Relaxed structures: R-3m SrCN2(11-20) on C2/m Ga2O3(100)

2 cells of SrCN2(11-20) on 4 of Ga2O3(100), with [1-10-1] along [001]; the film is strained by +5.0% and −2.5% in the plane and −2.9% along its normal. The learned potential PET-MAD placed the film on the substrate, for up to three pairs of terminations. DFT then relaxed up to 6 Å on each side of the interface, with the rest of the substrate held and the rest of the film rigid, and the same atoms of each slab alone.

The interface (20 C, 64 Ga, 40 N, 96 O and 20 Sr atoms), relaxed in r2SCAN+rVV10:
240
Lattice="0 5.807 0 -12.1587 0 0 0 0 56" pbc="T T F"
O -10.641 1.219 7.325
O -7.601 1.219 7.325
O -4.562 1.219 7.325
O -1.522 1.219 7.325
O -10.639 4.522 7.343
O -7.599 4.522 7.343
O -4.56 4.522 7.343
O -1.52 4.522 7.343
Ga -9.121 5.777 7.602
Ga -6.081 5.777 7.602
Ga -3.042 5.777 7.602
Ga -0.002 5.777 7.602
Ga -10.639 2.866 8.202
Ga -7.6 2.866 8.202
Ga -4.56 2.866 8.202
Ga -1.52 2.866 8.202
O -9.12 2.854 9.264
O -6.08 2.854 9.264
O -3.04 2.854 9.264
O 0 2.854 9.264
O -9.119 5.8 9.492
O -6.079 5.8 9.492
O -3.04 5.8 9.492
O 0 5.8 9.492
Ga -10.639 5.769 10.507
Ga -7.599 5.769 10.507
Ga -4.559 5.769 10.507
Ga -1.52 5.769 10.507
Ga -9.121 2.958 11.213
Ga -6.081 2.958 11.213
Ga -3.042 2.958 11.213
Ga -0.002 2.958 11.213
O -10.641 4.153 11.348
O -7.601 4.153 11.348
O -4.561 4.153 11.348
O -1.522 4.153 11.348
O -10.64 1.573 11.418
O -7.6 1.573 11.418
O -4.561 1.573 11.418
O -1.521 1.573 11.418
O -9.119 2.749 13.236
O -6.079 2.749 13.236
O -3.04 2.749 13.236
O 0 2.749 13.236
O -9.119 0.141 13.325
O -6.079 0.141 13.325
O -3.04 0.141 13.325
O 0 0.141 13.325
Ga -10.639 1.353 13.404
Ga -7.599 1.353 13.404
Ga -4.559 1.353 13.404
Ga -1.52 1.353 13.404
Ga -9.119 4.341 14.212
Ga -6.079 4.341 14.212
Ga -3.04 4.341 14.212
Ga 0 4.341 14.212
O -10.639 1.485 15.335
O -7.599 1.485 15.335
O -4.559 1.485 15.335
O -1.52 1.485 15.335
O -10.639 4.299 15.251
O -7.599 4.299 15.251
O -4.559 4.299 15.251
O -1.52 4.299 15.251
Ga -9.119 1.442 16.374
Ga -6.079 1.442 16.374
Ga -3.04 1.442 16.374
Ga 0 1.442 16.374
Ga -10.639 4.431 17.181
Ga -7.599 4.431 17.181
Ga -4.559 4.431 17.181
Ga -1.52 4.431 17.181
O -9.119 3.035 17.349
O -6.079 3.035 17.349
O -3.04 3.035 17.349
O 0 3.035 17.349
O -9.119 5.643 17.261
O -6.079 5.643 17.261
O -3.04 5.643 17.261
O 0 5.643 17.261
O -10.639 4.206 19.178
O -7.599 4.206 19.178
O -4.559 4.206 19.178
O -1.52 4.206 19.178
O -10.639 1.599 19.266
O -7.599 1.599 19.266
O -4.559 1.599 19.266
O -1.52 1.599 19.266
Ga -9.119 2.811 19.346
Ga -6.079 2.811 19.346
Ga -3.04 2.811 19.346
Ga 0 2.811 19.346
Ga -10.639 5.799 20.154
Ga -7.599 5.799 20.154
Ga -4.559 5.799 20.154
Ga -1.52 5.799 20.154
O -9.119 5.756 21.192
O -6.079 5.756 21.192
O -3.04 5.756 21.192
O 0 5.756 21.192
O -9.119 2.943 21.276
O -6.079 2.943 21.276
O -3.04 2.943 21.276
O 0 2.943 21.276
Ga -10.639 2.9 22.315
Ga -7.599 2.9 22.315
Ga -4.559 2.9 22.315
Ga -1.52 2.9 22.315
Ga -9.119 0.081 23.123
Ga -6.079 0.081 23.123
Ga -3.04 0.081 23.123
Ga 0 0.081 23.123
O -10.639 1.293 23.203
O -7.599 1.293 23.203
O -4.559 1.293 23.203
O -1.52 1.293 23.203
O -10.639 4.492 23.291
O -7.599 4.492 23.291
O -4.559 4.492 23.291
O -1.52 4.492 23.291
O -12.127 5.657 25.103
O -9.125 5.67 25.126
O -6.072 5.671 25.127
O -3.075 5.658 25.103
O -12.127 3.076 25.167
O -9.128 3.065 25.213
O -6.073 3.066 25.213
O -3.071 3.077 25.166
Ga -10.631 4.285 25.293
Ga -7.6 4.263 25.292
Ga -4.568 4.284 25.293
Ga -1.52 4.251 25.279
Ga -12.061 1.463 26.012
Ga -3.139 1.463 26.011
Ga -9.154 1.458 26.098
Ga -6.047 1.459 26.098
O -1.521 1.43 26.848
O -7.6 1.428 27.057
O -10.636 1.423 27.189
O -4.564 1.445 27.189
O -7.602 4.38 27.222
O -1.521 4.379 27.189
O -10.65 4.38 27.254
O -4.549 4.388 27.254
Ga -9.127 4.353 28.265
Ga -6.075 4.372 28.261
Ga -3.015 4.378 28.282
Ga -0.026 4.37 28.28
Ga -1.521 1.479 28.641
Ga -7.603 1.45 28.917
O -0.115 2.726 29.125
O -6.176 0.161 29.241
O -2.908 0.2 29.157
O -0.103 0.181 29.195
O -9.03 2.746 29.229
O -2.953 2.745 29.17
O -9.054 0.122 29.293
Ga -10.672 1.417 29.281
Ga -4.532 1.496 29.276
O -6.147 2.786 29.274
N -4.292 1.317 31.264
N -10.927 1.579 31.27
Sr -7.593 4.347 31.321
Sr -1.532 1.337 31.483
C -4.719 0.191 31.627
C -10.483 2.698 31.635
N -10.048 3.767 31.963
N -5.132 4.921 31.959
N -7.145 2.584 33.245
N -8.035 0.286 33.254
C -7.589 1.435 33.252
Sr -4.571 2.905 33.316
N -1.882 3.114 33.272
C -1.502 4.285 33.291
N -1.126 5.459 33.309
Sr -10.606 5.778 33.322
N -4.11 1.123 35.219
N -11.087 1.73 35.233
Sr -7.596 4.327 35.209
Sr -1.517 1.411 35.289
C -10.645 2.882 35.269
N -10.206 4.031 35.306
N -4.984 4.628 35.312
C -4.549 5.778 35.265
N -8.094 0.288 37.176
C -7.598 1.418 37.174
N -7.107 2.549 37.174
Sr -4.559 2.87 37.175
N -2.014 3.192 37.176
C -1.519 4.321 37.174
N -1.027 5.452 37.174
Sr -10.638 5.774 37.175
N -4.067 1.097 39.092
Sr -1.519 1.418 39.093
N -11.133 1.74 39.094
C -10.638 2.869 39.092
N -10.146 4.001 39.092
Sr -7.599 4.322 39.093
N -5.054 4.643 39.094
C -4.558 5.773 39.092
N -8.094 0.288 41.012
C -7.598 1.418 41.01
N -7.107 2.549 41.01
Sr -4.559 2.87 41.012
N -2.014 3.192 41.012
C -1.519 4.321 41.01
N -1.027 5.452 41.01
Sr -10.638 5.774 41.012
N -4.067 1.097 42.928
Sr -1.519 1.418 42.93
N -11.133 1.74 42.93
C -10.638 2.869 42.928
N -10.146 4.001 42.928
Sr -7.599 4.322 42.93
N -5.054 4.643 42.93
C -4.558 5.773 42.928
Sr -4.559 2.87 44.832
Sr -10.639 5.774 44.832
N -8.032 0.263 44.883
C -7.599 1.416 44.886
N -7.17 2.571 44.882
N -1.953 3.166 44.883
C -1.52 4.32 44.886
N -1.09 5.475 44.882
N -4.138 1.128 46.821
N -11.06 1.724 46.812
C -10.639 2.878 46.81
N -10.217 4.032 46.821
N -4.981 4.627 46.812
C -4.56 5.781 46.81
Sr -1.518 1.415 46.9
Sr -7.597 4.319 46.9
N -8.187 0.344 48.631
C -7.585 1.416 48.641
N -6.987 2.49 48.632
Sr -4.549 2.885 48.597
N -2.107 3.248 48.631
C -1.506 4.319 48.641
N -0.908 5.393 48.632
Sr -10.628 5.788 48.597

The strained slab of R-3m SrCN2(11-20) alone (20 C, 40 N and 20 Sr atoms), relaxed in r2SCAN+rVV10:
80
Lattice="0 5.807 0 -12.1587 0 0 0 0 30.24" pbc="T T F"
N -3.963 1.035 6.583
Sr -1.526 1.42 6.579
N -11.244 1.791 6.583
C -10.643 2.865 6.583
N -10.042 3.938 6.583
Sr -7.605 4.323 6.579
N -5.165 4.694 6.583
C -4.564 5.768 6.583
Sr -4.569 2.863 8.303
Sr -10.649 5.767 8.303
N -8.029 0.258 8.366
C -7.609 1.415 8.367
N -7.189 2.572 8.36
N -1.95 3.162 8.366
C -1.53 4.319 8.367
N -1.11 5.476 8.36
N -4.139 1.113 10.313
Sr -1.533 1.411 10.338
N -11.086 1.707 10.314
C -10.652 2.862 10.312
N -10.218 4.017 10.313
Sr -7.612 4.314 10.338
N -5.006 4.611 10.314
C -4.572 5.766 10.312
N -8.108 0.279 12.243
C -7.612 1.409 12.241
N -7.121 2.54 12.241
Sr -4.573 2.861 12.243
N -2.028 3.183 12.243
C -1.533 4.312 12.241
N -1.041 5.444 12.241
Sr -10.652 5.765 12.243
N -4.081 1.089 14.16
Sr -1.533 1.41 14.161
N -11.147 1.731 14.161
C -10.652 2.861 14.16
N -10.16 3.992 14.16
Sr -7.613 4.313 14.161
N -5.068 4.634 14.161
C -4.572 5.764 14.16
N -8.108 0.279 16.079
C -7.612 1.409 16.078
N -7.121 2.54 16.078
Sr -4.573 2.861 16.079
N -2.028 3.183 16.079
C -1.533 4.312 16.078
N -1.041 5.444 16.078
Sr -10.652 5.765 16.079
N -4.081 1.089 17.996
Sr -1.533 1.41 17.997
N -11.147 1.731 17.998
C -10.652 2.861 17.996
N -10.16 3.992 17.996
Sr -7.613 4.313 17.997
N -5.068 4.634 17.998
C -4.572 5.764 17.996
N -7.184 2.562 19.949
Sr -4.573 2.861 19.899
N -1.104 5.466 19.949
Sr -10.653 5.765 19.899
N -8.046 0.254 19.951
C -7.613 1.408 19.953
N -1.967 3.158 19.951
C -1.534 4.311 19.953
N -4.152 1.12 21.889
N -11.075 1.715 21.88
C -10.653 2.869 21.877
N -10.231 4.023 21.889
N -4.995 4.618 21.88
C -4.574 5.772 21.877
Sr -1.532 1.407 21.968
Sr -7.611 4.31 21.968
N -8.201 0.336 23.699
C -7.599 1.407 23.708
N -7.001 2.481 23.7
Sr -4.563 2.876 23.665
N -2.121 3.239 23.699
C -1.52 4.311 23.708
N -0.922 5.384 23.7
Sr -10.642 5.779 23.665
